Relaxed crystal structures

KTi2O2N (P63/mmc), relaxed in r2SCAN:
{"group": "P6_3/mmc", "cell": {"a": 3.032, "c": 17.007}, "sites": [["N", "2a", 0, 0, 0], ["Ti", "4f", "1/3", "2/3", 0.0681], ["K", "2b", 0, 0, 0.25], ["O", "4f", "1/3", "2/3", 0.6353]]}

KTi2CO2 (P63/mmc), relaxed in r2SCAN:
{"group": "P6_3/mmc", "cell": {"a": 3.044, "c": 17.23}, "sites": [["C", "2a", 0, 0, 0], ["Ti", "4f", "1/3", "2/3", 0.0704], ["K", "2b", 0, 0, 0.25], ["O", "4f", "1/3", "2/3", 0.6368]]}

LiTi2CO2 (P63/mmc), relaxed in r2SCAN:
{"group": "P6_3/mmc", "cell": {"a": 2.971, "c": 15.092}, "sites": [["C", "2a", 0, 0, 0], ["Ti", "4f", "1/3", "2/3", 0.0811], ["Li", "2b", 0, 0, 0.25], ["O", "4f", "1/3", "2/3", 0.6588]]}

LiTi2CO2 (Cmc21), no spin, relaxed in r2SCAN:
{"group": "Cmc2_1", "cell": {"a": 2.96, "b": 5.178, "c": 15.046}, "sites": [["C", "4a", 0, 0.0988, 0], ["Ti", "4a", 0, 0.4323, 0.0808], ["Ti", "4a", 0, 0.7641, 0.9183], ["O", "4a", 0, 0.765, 0.1599], ["O", "4a", 0, 0.4363, 0.8412], ["Li", "4a", 0, 0.0705, 0.2434]]}

LiTi2O2N (P63/mmc), relaxed in r2SCAN:
{"group": "P6_3/mmc", "cell": {"a": 2.977, "c": 14.672}, "sites": [["Li", "2a", 0, 0, 0], ["O", "4f", "1/3", "2/3", 0.0886], ["N", "2b", 0, 0, 0.25], ["Ti", "4f", "1/3", "2/3", 0.6659]]}

TlTi2CO2 (P63/mmc), relaxed in r2SCAN:
{"group": "P6_3/mmc", "cell": {"a": 3.04, "c": 19.211}, "sites": [["C", "2a", 0, 0, 0], ["Ti", "4f", "1/3", "2/3", 0.0651], ["Tl", "2b", 0, 0, 0.25], ["O", "4f", "1/3", "2/3", 0.6189]]}

LiTi2CO2 (P63/mmc), relaxed in r2SCAN:
{"group": "P6_3/mmc", "cell": {"a": 2.991, "c": 14.919}, "sites": [["Li", "2a", 0, 0, 0], ["O", "4f", "1/3", "2/3", 0.0868], ["C", "2b", 0, 0, 0.25], ["Ti", "4f", "1/3", "2/3", 0.663]]}

LiTi2SiO2 (P63/mmc), relaxed in r2SCAN:
{"group": "P6_3/mmc", "cell": {"a": 2.894, "c": 17.893}, "sites": [["Li", "2a", 0, 0, 0], ["O", "4f", "1/3", "2/3", 0.0723], ["Si", "2b", 0, 0, 0.25], ["Ti", "4f", "1/3", "2/3", 0.6379]]}

LiTi2O2N (P63/mmc), relaxed in r2SCAN:
{"group": "P6_3/mmc", "cell": {"a": 2.954, "c": 14.913}, "sites": [["N", "2a", 0, 0, 0], ["Ti", "4f", "1/3", "2/3", 0.0789], ["Li", "2b", 0, 0, 0.25], ["O", "4f", "1/3", "2/3", 0.6577]]}

Ti3N2S (P63/mmc), relaxed in r2SCAN:
{"group": "P6_3/mmc", "cell": {"a": 3.08, "c": 16.218}, "sites": [["Ti", "2a", 0, 0, 0], ["Ti", "4f", "1/3", "2/3", 0.1452], ["S", "2b", 0, 0, 0.25], ["N", "4f", "1/3", "2/3", 0.5738]]}

ScTi2GeN2 (P63/mmc), relaxed in r2SCAN:
{"group": "P6_3/mmc", "cell": {"a": 3.07, "c": 18.033}, "sites": [["Sc", "2a", 0, 0, 0], ["Ti", "4f", "1/3", "2/3", 0.1368], ["Ge", "2b", 0, 0, 0.25], ["N", "4f", "1/3", "2/3", 0.5747]]}

ScTi2GeN2 (P63mc), relaxed in r2SCAN:
{"group": "P6_3mc", "cell": {"a": 3.095, "c": 17.926}, "sites": [["Ti", "2a", 0, 0, 0], ["N", "2b", "1/3", "2/3", 0.5692], ["Sc", "2b", "1/3", "2/3", 0.1362], ["Ge", "2a", 0, 0, 0.2591], ["Ti", "2b", "1/3", "2/3", 0.3737], ["N", "2b", "1/3", "2/3", 0.9337]]}

ScTi2GeN2 (R-3m), relaxed in r2SCAN:
{"group": "R-3m", "cell": {"a": 3.074, "c": 54.054}, "sites": [["N", "3a", 0, 0, 0], ["N", "3b", 0, 0, 0.5], ["Ti", "6c", 0, 0, 0.3543], ["Ge", "6c", 0, 0, 0.7257], ["Ti", "6c", 0, 0, 0.4298], ["N", "6c", 0, 0, 0.1174], ["Sc", "6c", 0, 0, 0.8092]]}
